Relaxed crystal structures

Na2Pb2O3 (I213), relaxed in r2SCAN:
{"group": "I2_13", "cell": {"a": 7.856}, "sites": [["Na", "8a", 0.2067, 0.2067, 0.2067], ["Pb", "8a", 0.9739, 0.9739, 0.9739], ["O", "12b", 0.942, 0, 0.25]]}

Na2Pb2O3 (R3c), relaxed in r2SCAN:
{"group": "R3c", "cell": {"a": 5.932, "c": 26.071}, "sites": [["Na", "6a", 0, 0, 0.256], ["Na", "6a", 0, 0, 0.0162], ["Pb", "6a", 0, 0, 0.1339], ["Pb", "6a", 0, 0, 0.3788], ["O", "18b", 0.3807, -0.0099, 0.2534]]}

Na3AgO (Pm-3m), relaxed in r2SCAN:
{"group": "Pm-3m", "cell": {"a": 4.593}, "sites": [["Ag", "1a", 0, 0, 0], ["O", "1b", 0.5, 0.5, 0.5], ["Na", "3c", 0, 0.5, 0.5]]}

Na2Pb2O3 (C2), relaxed in r2SCAN:
{"group": "C2", "cell": {"a": 11.951, "b": 7.944, "c": 8.056, "beta": 138.18}, "sites": [["Pb", "4c", 0.7287, 0.7275, 0.7324], ["Pb", "4c", 0.7258, 0.2594, 0.6942], ["O", "2a", 0, 0.6921, 0], ["O", "2a", 0, 0.2577, 0], ["O", "4c", 0.7666, 0.8098, 0.029], ["O", "4c", 0.7359, -0.0132, 0.6534], ["Na", "4c", 0.9829, -0.0133, 0.1563], ["Na", "4c", 0.9881, 0.4786, 0.2064]]}
